Relaxed surfaces of Al2Ru2Ti2CoIr (R3m)

Miller indices refer to the conventional cell with roughly a = 4.2 Å, c = 20.7 Å. A slab's termination, or an adsorbate's site, needn't be the most stable one. Unless it was free, the lattice is the bulk crystal's, which may come from another functional.

A (11-20) slab (10 Al, 5 Co, 5 Ir, 10 Ru and 10 Ti atoms), relaxed in PBEsol:
40
Lattice="7.31 0 0 -2.437 6.8924 0 0 0 23.1415" pbc="T T F"
Al 2.388 3.436 7.231
Al 0.003 0.037 7.254
Ti 4.926 1.751 7.342
Ru 2.385 0.88 7.448
Ru 4.843 4.344 7.419
Ti -0.026 5.13 7.411
Ir 2.477 6.009 7.427
Co 0.043 2.544 7.554
Ti 1.184 1.702 9.44
Ti 3.707 5.188 9.433
Ru 6.096 0.877 9.453
Ir 3.665 2.585 9.451
Al -1.195 3.465 9.471
Ru 1.203 4.299 9.46
Co -1.215 6.018 9.463
Al 1.181 6.875 9.456
Al 0.035 0.015 11.571
Ru 2.428 0.856 11.571
Ti 4.925 1.74 11.571
Co -0.007 2.582 11.571
Al 2.397 3.43 11.571
Ru 4.885 4.315 11.571
Ti -0.032 5.151 11.571
Ir 2.445 6.031 11.571
Ru 6.096 0.877 13.688
Ti 1.184 1.702 13.702
Ir 3.665 2.585 13.69
Al -1.195 3.465 13.671
Ru 1.203 4.299 13.681
Ti 3.707 5.188 13.708
Co -1.215 6.018 13.679
Al 1.181 6.875 13.686
Co 0.043 2.544 15.588
Ru 2.385 0.88 15.694
Ru 4.843 4.344 15.723
Ti -0.026 5.13 15.73
Ir 2.477 6.009 15.715
Ti 4.926 1.751 15.8
Al 0.003 0.037 15.888
Al 2.388 3.436 15.911

A (01-18) slab (10 Al, 5 Co, 5 Ir, 10 Ru and 10 Ti atoms), relaxed in PBEsol with the first 8 atoms held:
40
Lattice="4.2207 0 0 0 11.9377 0 0 0 23.2208" pbc="T T F"
Ir 2.11 1.493 11.612
Ru 2.11 4.485 11.623
Al 0 5.99 11.641
Co 2.11 7.457 11.605
Ti 0 8.929 11.576
Ru 2.11 10.435 11.596
Al 0 11.909 11.571
Ti 0 3.013 11.65
Al 0 5.982 7.222
Al 0 0.029 7.331
Ti 0 2.936 7.398
Ti 0 8.992 7.431
Ru 2.11 4.509 7.464
Ir 2.11 7.429 7.48
Ru 2.11 10.516 7.479
Co 2.11 1.407 7.569
Ru 0 1.485 9.485
Al 2.11 2.961 9.471
Ir 0 4.479 9.496
Ti 2.11 5.998 9.51
Ru 0 7.488 9.504
Al 2.11 8.989 9.52
Co 0 10.426 9.491
Ti 2.11 11.911 9.453
Ru 0 1.519 13.736
Al 2.11 3.012 13.73
Co 0 4.47 13.718
Ti 2.11 5.939 13.695
Ru 0 7.452 13.711
Al 2.11 8.936 13.702
Ir 0 10.437 13.73
Ti 2.11 0.029 13.793
Co 2.11 1.449 15.647
Ru 2.11 4.517 15.716
Ir 2.11 7.404 15.738
Ti 0 2.991 15.758
Ru 2.11 10.513 15.775
Al 0 0.058 15.938
Al 0 5.962 15.941
Ti 0 8.943 15.858

A (01-15) slab (8 Al, 4 Co, 4 Ir, 8 Ru and 8 Ti atoms), relaxed in PBEsol with the first 12 atoms held:
32
Lattice="4.2207 0 0 2.1104 9.1985 0 0 0 25.2893" pbc="T T F"
Ru 2.11 0.496 10.788
Ti 2.11 8.267 11.153
Ir 4.221 6.779 11.464
Al 2.11 5.289 11.773
Ru 4.221 3.86 12.135
Ti 2.11 2.39 12.462
Co 4.221 0.963 12.827
Al 4.221 8.743 13.199
Ru 2.11 7.274 13.527
Ti 4.221 5.846 13.891
Ir 2.11 4.359 14.202
Al 4.221 2.868 14.511
Al 2.11 4.311 7.744
Co 4.221 5.555 7.681
Ru 4.221 2.925 8.144
Ti 2.11 1.472 8.443
Ir 2.11 9.171 8.836
Al 4.221 7.716 8.934
Ru 2.11 6.311 9.381
Ti 4.221 4.822 9.727
Co 2.11 3.318 10.118
Al 4.221 1.956 10.465
Ru 2.11 1.453 14.878
Ti 2.11 9.191 15.171
Co 4.221 7.756 15.558
Al 2.11 6.296 15.961
Ru 4.221 4.886 16.241
Ti 2.11 3.404 16.667
Ir 4.221 1.914 16.867
Al 2.11 0.603 17.425
Ru 2.11 8.329 17.438
Ti 4.221 6.948 17.737

A (0001) slab (4 Al, 2 Co, 2 Ir, 4 Ru and 4 Ti atoms), relaxed in PBEsol with the first 6 atoms held:
16
Lattice="4.2207 0 0 -2.1104 3.6553 0 0 0 27.6557" pbc="T T F"
Al 0 2.437 11.593
Ir 0 0 12.505
Ti 2.11 1.218 13.414
Ru 0 2.437 14.242
Al 0 0 15.125
Co 2.11 1.218 15.942
Ru 0 0 7.557
Al 2.11 1.218 8.236
Co 0 2.437 9.063
Ti 0 0 9.824
Ru 2.11 1.218 10.798
Ti 0 2.437 16.753
Ru 0 0 17.675
Al 2.11 1.218 18.593
Ir 0 2.437 19.348
Ti 0 0 20.151
